Relaxed structures from a DFT study of Mg on Si's site in Si (Fd-3m)

They can include metastable forms and reference structures, such as a clean host or a free molecule. Learned potentials proposed many of the starting structures, and made any amorphous part.

A periodic cell (MgSi255, net moment 2 μB), relaxed in HSE06:
256
Lattice="-10.8781 10.8781 10.8781 10.8781 -10.8781 10.8781 10.8781 10.8781 -10.8781" pbc="T T T"
Si 10.87 8.156 -8.157
Si 8.157 10.879 -8.159
Si 9.51 6.798 -6.798
Si 8.154 8.16 -5.438
Si 5.438 10.879 -5.439
Si 13.439 8.266 -5.283
Si 9.507 4.074 -4.074
Si 6.796 6.8 -4.08
Si 9.517 9.517 -4.08
Si 6.797 12.24 -4.079
Si 4.079 14.958 -4.078
Si 14.938 4.027 -4.029
Si 12.186 6.779 -4.029
Si 5.437 2.736 -2.737
Si 10.876 2.718 -2.719
Si 16.316 2.683 -2.684
Si 8.151 5.44 -2.717
Si 13.593 5.434 -2.701
Si 5.437 8.159 -2.72
Si 10.842 8.158 -2.684
Si 8.157 10.879 -2.719
Si 5.44 13.6 -2.718
Si 2.722 16.32 -2.719
Si 4.081 1.385 -1.385
Si 9.518 1.359 -1.36
Si 1.359 4.08 -1.36
Si 6.795 4.081 -1.361
Si 4.078 6.799 -1.36
Si 6.797 9.517 -1.36
Si 4.081 12.228 -1.371
Si 1.362 14.96 -1.36
Si 14.953 1.335 -1.335
Si 12.232 4.074 -1.35
Si 9.493 6.795 -1.336
Si 0.003 -0.001 0
Si 5.441 0.037 -0.037
Si 10.884 0.002 -0.002
Si 16.318 -0.015 0.015
Si 2.72 2.72 -0.003
Si 8.16 2.726 -0.002
Si 13.598 2.716 0.006
Si 0.005 5.438 0.005
Si 5.436 5.439 0.001
Si 10.874 5.44 0.006
Si 2.718 8.158 -0.001
Si 8.143 8.16 0.015
Si 5.438 10.877 -0.001
Si 2.721 13.584 -0.014
Si 4.119 -1.323 1.324
Si 4.09 14.944 1.343
Si 1.346 17.688 1.343
Si 9.523 -1.353 1.353
Si 14.955 -1.368 1.368
Si 20.395 -1.358 1.358
Si 1.364 1.356 1.361
Si 6.805 1.365 1.353
Si 12.239 1.36 1.363
Si 17.675 1.36 1.36
Si -1.359 4.079 1.36
Si 4.078 4.078 1.359
Si 9.519 4.081 1.363
Si 14.958 4.079 1.362
Si 1.363 6.799 1.363
Si 6.79 6.796 1.368
Si 12.237 6.8 1.362
Si -1.361 9.517 1.36
Si 4.079 9.517 1.358
Si 9.518 9.517 1.36
Si 1.359 12.237 1.361
Si 6.8 12.236 1.358
Si -1.361 14.957 1.36
Si 5.53 -2.627 2.632
Si 2.567 16.164 2.624
Si 10.878 -2.716 2.716
Si 16.317 -2.723 2.722
Si 2.739 -0.005 2.709
Si 8.197 0.039 2.717
Si 13.597 -0.001 2.722
Si 0.002 2.718 2.717
Si 5.442 2.72 2.716
Si 10.895 2.737 2.72
Si 16.317 2.719 2.721
Si -2.719 5.438 2.72
Si 2.72 5.437 2.72
Si 8.157 5.439 2.722
Si 13.603 5.445 2.72
Si -0.001 8.157 2.719
Si 5.436 8.159 2.722
Si 10.877 8.159 2.721
Si 2.718 10.874 2.717
Si 8.159 10.877 2.719
Si -0.039 13.559 2.72
Si 5.436 13.59 2.721
Si 6.838 -1.32 4.04
Mg 4.094 -4.064 4.066
Si 9.519 -4.077 4.077
Si 14.955 -4.078 4.078
Si 12.236 -1.359 4.08
Si 17.675 -1.358 4.079
Si 1.344 -1.34 4.065
Si -1.371 1.371 4.076
Si 4.081 1.361 4.077
Si 9.544 1.386 4.077
Si 14.957 1.36 4.08
Si 1.359 4.078 4.078
Si 6.799 4.078 4.08
Si 12.248 4.09 4.081
Si -1.36 6.798 4.079
Si 4.08 6.797 4.078
Si 9.518 6.799 4.08
Si 1.359 9.516 4.078
Si 6.8 9.517 4.079
Si -1.386 12.212 4.083
Si 4.078 12.23 4.08
Si 1.306 14.903 4.096
Si 10.878 -5.437 5.436
Si 16.316 -5.434 5.433
Si 8.153 -2.709 5.419
Si 13.595 -2.72 5.437
Si -0.015 0.015 5.437
Si 5.45 -0.004 5.419
Si 10.878 0.003 5.438
Si -2.726 2.726 5.44
Si 2.721 2.72 5.436
Si 8.161 2.72 5.438
Si 13.599 2.721 5.44
Si -5.44 5.441 5.441
Si 0 5.438 5.438
Si 5.438 5.437 5.437
Si 10.879 5.441 5.44
Si -2.721 8.155 5.439
Si 2.724 8.158 5.433
Si 8.159 8.158 5.44
Si -0.004 10.871 5.438
Si 5.44 10.874 5.44
Si -2.727 13.594 5.438
Si 2.713 13.578 5.443
Si -0.02 16.311 5.443
Si 5.543 16.16 5.594
Si 9.518 -6.796 6.795
Si 14.955 -6.789 6.788
Si 6.817 -4.066 6.812
Si 12.236 -4.079 6.798
Si 9.514 -1.361 6.793
Si 14.957 -1.363 6.795
Si 4.093 -1.341 6.812
Si 1.362 1.36 6.796
Si 6.797 1.357 6.794
Si 12.238 1.36 6.799
Si -1.361 4.08 6.798
Si 4.079 4.078 6.799
Si 9.518 4.08 6.799
Si -4.08 6.798 6.8
Si 1.369 6.797 6.788
Si 6.795 6.799 6.795
Si 12.238 6.799 6.8
Si -6.8 9.519 6.8
Si -1.36 9.514 6.797
Si 4.08 9.516 6.799
Si 9.52 9.517 6.799
Si -4.084 12.238 6.797
Si 1.354 12.227 6.804
Si 6.797 12.237 6.798
Si 0.016 8.157 8.142
Si 10.877 -8.158 8.158
Si 8.172 -5.438 8.171
Si 13.596 -5.438 8.157
Si 5.436 -2.722 8.165
Si 10.876 -2.718 8.156
Si 2.72 0.015 8.172
Si 8.158 -0.001 8.155
Si 13.596 -0.006 8.152
Si 0 2.719 8.158
Si 5.44 2.718 8.156
Si 10.878 2.72 8.159
Si -2.718 5.44 8.159
Si 2.72 5.438 8.157
Si 8.153 5.438 8.152
Si -5.436 8.162 8.159
Si 5.439 8.157 8.159
Si 10.88 8.16 8.16
Si -8.158 10.881 8.159
Si -2.718 10.88 8.153
Si 2.72 10.871 8.162
Si 8.159 10.877 8.159
Si 9.519 -9.519 9.518
Si 6.797 -6.799 9.518
Si 4.078 -4.08 9.525
Si 9.529 -4.076 9.528
Si 1.36 -1.361 9.518
Si 6.8 -1.358 9.519
Si 12.237 -1.361 9.517
Si -1.36 1.361 9.518
Si 4.082 1.371 9.528
Si 9.518 1.36 9.517
Si -4.082 4.085 9.523
Si 1.36 4.079 9.518
Si 6.798 4.079 9.517
Si -6.797 6.801 9.518
Si -1.336 6.801 9.494
Si 4.079 6.798 9.518
Si 9.508 6.801 9.508
Si -9.513 9.516 9.523
Si -4.074 9.525 9.513
Si 1.361 9.515 9.517
Si 6.798 9.517 9.518
Si -2.684 8.161 10.842
Si 8.159 -8.159 10.879
Si 5.44 -5.44 10.881
Si 2.718 -2.718 10.881
Si 8.159 -2.72 10.878
Si -0.001 0.001 10.878
Si 5.438 0.001 10.878
Si 10.877 -0.001 10.877
Si -2.721 2.723 10.879
Si 2.718 2.725 10.883
Si 8.157 2.719 10.877
Si -0.001 5.44 10.875
Si 5.438 5.438 10.877
Si 10.864 5.44 10.864
Si -5.43 5.459 10.885
Si -8.139 8.168 10.885
Si 2.719 8.156 10.879
Si 8.157 8.158 10.877
Si 6.8 -4.079 12.239
Si 4.079 -1.358 12.239
Si 1.359 1.361 12.238
Si 6.797 1.359 12.238
Si -1.364 4.084 12.24
Si 4.079 4.083 12.241
Si -4.044 6.839 12.203
Si 1.358 6.798 12.237
Si 6.797 6.799 12.236
Si 5.435 -2.723 13.597
Si 2.718 0.001 13.598
Si 8.142 -0.016 13.596
Si -0.002 2.722 13.595
Si 5.437 2.719 13.597
Si 2.717 5.44 13.598
Si 8.154 5.438 13.596
Si -2.725 5.459 13.587
Si -4.061 4.064 14.944
Si 6.795 -6.795 14.957
Si 4.08 -4.078 14.959
Si 1.363 -1.363 14.957
Si 6.789 -1.369 14.959
Si -1.349 1.349 14.954
Si 4.078 1.36 14.957
Si 1.358 4.079 14.956
Si 6.796 4.079 14.956
Si 2.721 -2.72 16.319
Si 0.006 -0.006 16.318
Si 5.435 -0.001 16.317
Si -2.705 2.705 16.315
Si 2.718 2.72 16.316
Si 1.359 1.36 17.676

A periodic cell (MgSi255, charge -1, net moment 1 μB), relaxed in HSE06:
256
Lattice="-10.8781 10.8781 10.8781 10.8781 -10.8781 10.8781 10.8781 10.8781 -10.8781" pbc="T T T"
Si 9.519 9.52 -9.521
Si 10.889 8.17 -8.16
Si 8.158 10.878 -8.16
Si 9.536 6.817 -6.799
Si 6.798 14.956 -6.798
Si 5.441 5.439 -5.436
Si 10.88 5.441 -5.44
Si 8.159 8.16 -5.44
Si 8.156 13.597 -5.441
Si 5.437 16.316 -5.438
Si 4.072 4.093 -4.065
Si 9.521 4.081 -4.078
Si 6.798 6.801 -4.079
Si 12.237 6.8 -4.081
Si 9.513 9.52 -4.081
Si 6.78 12.237 -4.097
Si 4.077 14.955 -4.075
Si 5.441 2.723 -2.719
Si 10.88 2.719 -2.717
Si 8.159 5.441 -2.718
Si 13.594 5.425 -2.733
Si 2.723 5.452 -2.707
Si 5.439 8.16 -2.717
Si 10.876 8.16 -2.721
Si 2.72 10.877 -2.72
Si 8.13 10.88 -2.746
Si 5.437 13.596 -2.72
Si 2.717 16.29 -2.692
Si 14.958 1.36 -1.36
Si 6.798 4.08 -1.358
Si 12.237 4.078 -1.359
Si 4.078 6.807 -1.351
Si 9.517 6.801 -1.357
Si 14.949 6.783 -1.376
Si 1.359 9.517 -1.36
Si 6.799 9.518 -1.361
Si 4.08 12.235 -1.358
Si 9.48 12.234 -1.396
Si 9.536 1.359 -1.341
Si 1.36 14.939 -1.341
Si 10.889 -0.002 0.012
Si 16.311 -0.001 0.006
Si 2.719 2.72 -0.004
Si 8.159 2.718 0.002
Si 13.599 2.719 0
Si 5.439 5.441 0.002
Si 10.876 5.438 0.002
Si 13.565 8.134 -0.025
Si 2.72 8.165 0.006
Si 8.162 8.164 0.006
Si 0 10.877 0
Si 5.442 10.879 0.001
Si 10.835 10.906 -0.037
Si 2.721 13.586 0.012
Si 0.001 16.316 0.002
Si 4.076 -1.357 1.357
Si 9.519 -1.362 1.362
Si 14.954 -1.362 1.363
Si 1.36 1.359 1.356
Si 6.797 1.357 1.359
Si 12.242 1.36 1.365
Si 17.677 1.36 1.358
Si -1.352 4.071 1.358
Si 4.077 4.078 1.358
Si 9.513 4.077 1.362
Si 14.955 4.079 1.362
Si 1.359 6.798 1.358
Si 6.799 6.798 1.36
Si 12.22 6.796 1.377
Si -1.36 9.52 1.362
Si 4.081 9.521 1.363
Si 9.529 9.52 1.362
Si 1.359 12.233 1.365
Si 6.803 12.238 1.36
Si -1.358 14.962 1.362
Si 4.081 14.956 1.362
Si 1.362 17.679 1.359
Si 5.432 -2.713 2.719
Si 2.718 0.001 2.718
Si 8.158 -0.001 2.719
Si 13.596 -0.002 2.721
Si 0.004 2.715 2.72
Si 5.427 2.708 2.718
Si 10.878 2.72 2.721
Si 16.317 2.719 2.718
Si -2.706 5.425 2.723
Si 2.72 5.439 2.719
Si 8.13 5.412 2.722
Si 13.595 5.438 2.722
Si 10.835 8.121 2.747
Si 0 8.158 2.718
Si 5.442 8.16 2.72
Si -2.719 10.88 2.722
Si 2.721 10.879 2.721
Si 8.165 10.877 2.719
Si -0.001 13.598 2.721
Si 5.443 13.598 2.72
Si -2.693 16.345 2.722
Si 2.72 16.317 2.719
Si 4.08 -4.08 4.08
Si 1.364 -1.354 4.08
Si 6.799 -1.361 4.079
Si 12.239 -1.364 4.078
Si 17.675 -1.361 4.077
Si -1.36 1.359 4.079
Si 4.073 1.355 4.08
Si 9.518 1.359 4.079
Si 14.951 1.36 4.074
Si 1.36 4.079 4.079
Si 6.78 4.061 4.079
Si 12.233 4.08 4.084
Si -1.359 6.8 4.08
Si 4.08 6.8 4.077
Si 9.48 6.763 4.075
Si 14.94 6.796 4.097
Si 12.17 9.394 4.146
Si -4.077 9.535 4.097
Si 1.359 9.524 4.074
Si 6.803 9.519 4.08
Si -1.361 12.242 4.084
Si 4.083 12.237 4.078
Si -4.044 14.996 4.075
Si 1.36 14.958 4.079
Si 2.721 -2.72 5.439
Si 8.161 -2.723 5.438
Si 13.597 -2.724 5.439
Si -0.001 0.001 5.44
Si 5.439 -0.002 5.439
Si 10.882 0 5.435
Si 16.305 -0.002 5.428
Si 2.718 2.72 5.44
Si 8.156 2.717 5.439
Si 13.596 2.72 5.439
Si 0 5.441 5.437
Si 5.437 5.438 5.438
Si 10.873 5.439 5.444
Si -2.719 8.16 5.441
Si 2.721 8.17 5.428
Si 8.158 8.156 5.442
Si 10.875 10.843 5.442
Si -0.001 10.879 5.439
Si 5.443 10.879 5.439
Si -2.72 13.602 5.444
Si 2.719 13.593 5.435
Si 13.569 8.121 5.482
Si -5.402 10.906 5.482
Si 6.798 -4.079 6.801
Si 12.236 -4.086 6.797
Si 4.077 -1.358 6.799
Si 9.526 -1.362 6.791
Si 14.955 -1.362 6.798
Si 1.355 1.364 6.8
Si 6.798 1.361 6.798
Si 12.238 1.359 6.799
Si -1.361 4.08 6.796
Si 4.077 4.084 6.797
Si 9.517 4.076 6.8
Si -4.082 6.801 6.8
Si 1.36 6.817 6.781
Si 6.796 6.799 6.8
Si 12.242 6.763 6.837
Si -1.358 9.52 6.804
Si 4.081 9.52 6.798
Si 9.504 9.525 6.813
Si -4.043 12.234 6.837
Si 1.36 12.237 6.799
Si 6.805 12.239 6.797
Si 4.081 14.95 6.791
Si 8.172 0.003 8.145
Si 2.717 5.467 8.132
Si 8.161 -5.442 8.156
Si 5.435 -2.716 8.162
Si 10.879 -2.723 8.156
Si 2.717 0.002 8.157
Si -0.005 2.724 8.159
Si 5.437 2.721 8.157
Si 10.878 2.717 8.161
Si -2.722 5.441 8.158
Si 8.157 5.438 8.16
Si -5.445 8.164 8.154
Si 0.001 8.16 8.158
Si 5.437 8.159 8.161
Si 10.875 8.156 8.159
Si -2.693 10.88 8.187
Si 2.72 10.878 8.159
Si 8.145 10.874 8.172
Si 5.442 13.597 8.156
Si 6.798 -6.796 9.519
Si 12.236 -6.801 9.512
Si 9.515 -4.079 9.519
Si 6.815 -1.352 9.502
Si 1.342 -1.343 9.515
Si 4.062 1.377 9.515
Si 9.519 1.361 9.519
Si -4.082 4.08 9.519
Si 1.364 4.117 9.482
Si 6.796 4.08 9.521
Si -6.799 6.798 9.518
Si -1.361 6.801 9.519
Si 4.079 6.799 9.518
Si 9.517 6.799 9.52
Si -4.079 9.518 9.518
Si 1.362 9.517 9.52
Si 6.789 9.519 9.527
Si -6.8 12.238 9.514
Si 2.691 2.762 10.841
Si 8.161 -8.16 10.875
Si 5.435 -5.436 10.882
Si 10.879 -5.442 10.875
Si 8.155 -2.716 10.882
Si 5.464 0.032 10.853
Si -2.72 2.723 10.875
Si 8.16 2.721 10.88
Si -5.441 5.441 10.878
Si -0.004 5.439 10.876
Si 5.433 5.435 10.884
Si -8.16 8.16 10.875
Si -2.722 8.16 10.878
Si 2.718 8.155 10.88
Si 8.156 8.159 10.88
Si -5.441 10.879 10.875
Si 4.243 -1.524 12.074
Si 1.293 1.426 12.113
Si 6.815 -4.096 12.246
Si -1.374 4.093 12.245
Si 4.077 4.068 12.24
Si -4.089 6.807 12.239
Si 1.359 6.794 12.238
Si 6.799 6.799 12.238
Si 6.801 1.377 12.255
Si 5.464 -2.745 13.63
Mg 2.712 0.007 13.605
Si -0.003 2.722 13.562
Si 5.476 2.762 13.625
Si 2.72 5.432 13.597
Si -2.733 5.452 13.594
Si -0.001 8.154 13.598
Si 5.437 8.155 13.598
Si -1.335 1.349 14.947
Si 1.37 4.054 14.947
Si 4.204 1.426 15.024
Si -4.073 4.077 14.959
Si -1.358 6.792 14.959
Si 4.079 6.794 14.958
Si -2.705 2.709 16.307
Si 2.755 2.722 16.32
Si -5.436 5.437 16.316
Si 0.01 5.424 16.307
Si 4.077 -1.358 17.666
Si 1.37 1.349 17.652
Si -1.355 4.074 17.672
Si 2.72 -0.001 19.03
Si 0.01 2.709 19.022
Si 1.359 -1.359 20.392
Si -1.358 1.361 20.39
Si -0.001 0 21.752

A periodic cell (MgSi255, charge -2), relaxed in HSE06:
256
Lattice="-10.8781 10.8781 10.8781 10.8781 -10.8781 10.8781 10.8781 10.8781 -10.8781" pbc="T T T"
Si 9.537 9.522 -9.514
Si 8.168 10.878 -8.159
Si 10.854 8.135 -8.128
Si 6.805 9.518 -6.799
Si 12.154 9.435 -6.715
Si 5.436 5.436 -5.437
Si 10.875 5.443 -5.436
Si 13.567 8.135 -5.416
Si 8.162 8.156 -5.436
Si 10.854 10.848 -5.416
Si 5.443 10.877 -5.44
Si 5.44 16.314 -5.441
Si 4.079 4.079 -4.076
Si 9.518 4.079 -4.08
Si 14.957 4.082 -4.079
Si 6.798 6.799 -4.08
Si 12.248 6.772 -4.052
Si 4.08 9.519 -4.08
Si 9.491 9.529 -4.052
Si 6.801 12.238 -4.079
Si 5.43 2.711 -2.71
Si 10.876 2.717 -2.716
Si 16.314 2.721 -2.723
Si 8.155 5.436 -2.716
Si 13.593 5.416 -2.696
Si 5.436 8.157 -2.716
Si 10.875 8.156 -2.723
Si 2.719 10.878 -2.72
Si 8.135 10.874 -2.696
Si 5.44 13.595 -2.723
Si 9.514 1.36 -1.36
Si 14.958 1.359 -1.359
Si 6.795 4.076 -1.356
Si 4.079 6.795 -1.36
Si 9.518 6.799 -1.36
Si 1.36 9.517 -1.359
Si 4.078 12.239 -1.359
Si 1.359 14.961 -1.36
Si 4.067 17.65 -1.387
Si 4.075 1.356 -1.341
Si 12.238 4.063 -1.344
Si 6.782 9.519 -1.344
Si 10.873 -0.001 0.001
Si 16.321 0.001 0.001
Si 2.688 2.743 -0.023
Si 8.149 2.711 0.008
Si 13.597 2.709 0.011
Si 5.43 5.43 0.008
Si 10.876 5.436 0.002
Si 2.718 8.154 0.001
Si 8.155 8.157 0.002
Si 0.01 10.878 0.01
Si 5.428 10.878 0.011
Si 2.72 13.602 0.001
Si 0.008 16.326 0.008
Si 1.276 1.443 1.277
Si 9.511 -1.36 1.36
Si 14.96 -1.355 1.364
Si 6.779 1.356 1.364
Si 12.234 1.355 1.365
Si 17.683 1.36 1.36
Si 4.075 4.06 1.364
Si 9.515 4.079 1.359
Si 14.958 4.078 1.361
Si 1.359 6.792 1.36
Si 6.798 6.796 1.36
Si 12.238 6.8 1.358
Si -1.36 9.517 1.361
Si 4.074 9.515 1.364
Si 9.519 9.519 1.358
Si 1.364 12.241 1.365
Si 6.797 12.239 1.361
Si -1.361 14.961 1.359
Si 4.079 14.964 1.36
Si 1.363 17.696 1.364
Si 10.873 -2.719 2.718
Si 16.321 -2.719 2.721
Mg 2.719 -0.001 2.719
Si 8.148 0 2.72
Si 13.597 0 2.72
Si -0.024 2.743 2.689
Si 10.873 2.719 2.721
Si 16.321 2.719 2.718
Si 2.719 5.429 2.72
Si 13.597 5.439 2.72
Si 8.181 5.462 2.724
Si 0 8.154 2.718
Si 5.438 8.154 2.721
Si 10.888 8.169 2.719
Si -2.72 10.878 2.719
Si 2.719 10.878 2.72
Si 8.158 10.878 2.72
Si 0 13.602 2.721
Si 5.438 13.602 2.718
Si 2.719 16.327 2.72
Si 5.462 2.743 2.75
Si 4.075 -4.06 4.075
Si 9.514 -4.08 4.08
Si 14.958 -4.079 4.078
Si 6.779 -1.356 4.075
Si 12.234 -1.355 4.075
Si -1.341 1.356 4.075
Si 9.511 1.36 4.079
Si 14.96 1.355 4.075
Si -4.077 4.079 4.08
Si 1.363 4.06 4.075
Si 6.825 4.106 4.068
Si 12.236 4.078 4.078
Si -1.361 6.795 4.08
Si 4.079 6.792 4.079
Si 9.534 6.815 4.079
Si -4.081 9.519 4.081
Si 1.364 9.515 4.075
Si 6.798 9.517 4.078
Si -1.36 12.239 4.078
Si 4.074 12.241 4.075
Si 1.359 14.964 4.079
Si -1.388 17.65 4.068
Si 4.162 1.443 4.162
Si 5.43 -5.43 5.431
Si 10.876 -5.436 5.437
Si 8.149 -2.711 5.431
Si 13.597 -2.709 5.429
Si 10.873 0.001 5.438
Si -2.711 2.711 5.431
Si 8.154 2.722 5.442
Si 13.597 2.709 5.429
Si 0.008 5.43 5.431
Si 5.441 5.435 5.442
Si 10.88 5.442 5.441
Si -2.717 8.157 5.437
Si 2.72 8.154 5.438
Si 8.161 8.161 5.441
Si -5.44 10.877 5.443
Si 0.01 10.878 5.429
Si 5.428 10.878 5.429
Si -2.723 13.595 5.441
Si 2.718 13.602 5.438
Si 8.155 13.599 5.437
Si 5.462 0.031 5.462
Si 2.749 2.743 5.462
Si 9.518 -6.799 6.799
Si 6.795 -4.076 6.795
Si 12.238 -4.063 6.783
Si 4.075 -1.356 6.78
Si 9.515 -1.36 6.799
Si 6.825 1.349 6.826
Si 1.363 1.356 6.78
Si 12.236 1.359 6.798
Si -1.357 4.076 6.795
Si 4.068 4.106 6.826
Si 9.518 4.079 6.799
Si 14.956 4.063 6.783
Si -4.08 6.799 6.799
Si 1.359 6.795 6.799
Si 6.798 6.799 6.799
Si 12.237 6.799 6.802
Si -6.799 9.518 6.806
Si -1.344 9.519 6.783
Si 4.078 9.517 6.798
Si 9.518 9.518 6.802
Si -4.08 12.238 6.802
Si 1.36 12.239 6.798
Si 6.782 12.237 6.783
Si 13.593 -5.416 8.136
Si 5.43 -2.711 8.149
Si 2.719 0 8.149
Si 0.008 2.711 8.149
Si 13.601 5.416 8.136
Si -2.697 10.874 8.135
Si 8.135 10.882 8.136
Si 10.875 -8.156 8.162
Si 8.155 -5.436 8.155
Si 10.876 -2.718 8.155
Si 8.181 0.004 8.182
Si 5.441 2.722 8.155
Si 10.88 2.721 8.162
Si -2.717 5.436 8.156
Si 8.161 5.442 8.162
Si 2.723 5.462 8.182
Si -5.437 8.156 8.162
Si 0.001 8.157 8.155
Si 5.44 8.161 8.162
Si 10.886 8.167 8.168
Si -8.159 10.878 8.168
Si 2.719 10.878 8.159
Si 6.798 -6.799 9.519
Si 12.248 -6.772 9.491
Si 4.079 -4.08 9.515
Si 9.518 -4.079 9.519
Si 1.359 -1.36 9.512
Si 6.798 -1.36 9.515
Si -1.361 1.36 9.515
Si 4.079 1.36 9.512
Si 9.534 1.359 9.534
Si -4.08 4.079 9.519
Si 1.359 4.079 9.515
Si 6.798 4.079 9.518
Si -1.36 6.799 9.519
Si 4.078 6.815 9.534
Si 9.521 6.802 9.522
Si -9.515 9.522 9.537
Si -4.053 9.529 9.491
Si 1.358 9.519 9.519
Si 6.801 9.518 9.518
Si 9.491 12.227 9.491
Si 10.854 -10.848 10.855
Si 8.162 -8.156 10.876
Si 5.436 -5.436 10.877
Si 10.875 -5.443 10.875
Si 2.718 -2.719 10.874
Si 8.155 -2.718 10.877
Si 0 -0.001 10.874
Si 5.438 0.001 10.874
Si -2.717 2.717 10.877
Si 2.72 2.719 10.874
Si 8.161 2.721 10.88
Si -5.437 5.443 10.876
Si 0.001 5.436 10.877
Si 5.44 5.442 10.88
Si -8.129 8.135 10.855
Si -2.724 8.156 10.876
Si 2.719 8.169 10.889
Si 8.167 8.167 10.886
Si -5.416 10.848 10.855
Si 9.491 -6.772 12.249
Si 6.782 -4.064 12.239
Si 4.074 -1.355 12.235
Si 1.364 1.355 12.235
Si 6.797 1.359 12.236
Si -1.344 4.063 12.239
Si 4.078 4.078 12.236
Si -4.053 6.772 12.249
Si 1.358 6.8 12.239
Si 6.801 6.799 12.238
Si -6.716 9.434 12.154
Si 8.135 -5.416 13.594
Si 5.428 -2.709 13.598
Si 2.719 0 13.598
Si 0.01 2.709 13.598
Si 5.428 2.709 13.597
Si -2.697 5.416 13.594
Si 2.719 5.439 13.598
Si 8.135 5.416 13.602
Si -5.416 8.135 13.567
Si 4.078 -4.079 14.959
Si 1.364 -1.355 14.961
Si -1.36 1.359 14.959
Si 4.074 1.355 14.96
Si -4.08 4.082 14.958
Si 1.36 4.078 14.959
Si 6.782 4.063 14.957
Si 2.72 -2.719 16.321
Si 0 0.001 16.321
Si 2.718 2.719 16.321
Si 1.359 1.36 17.684
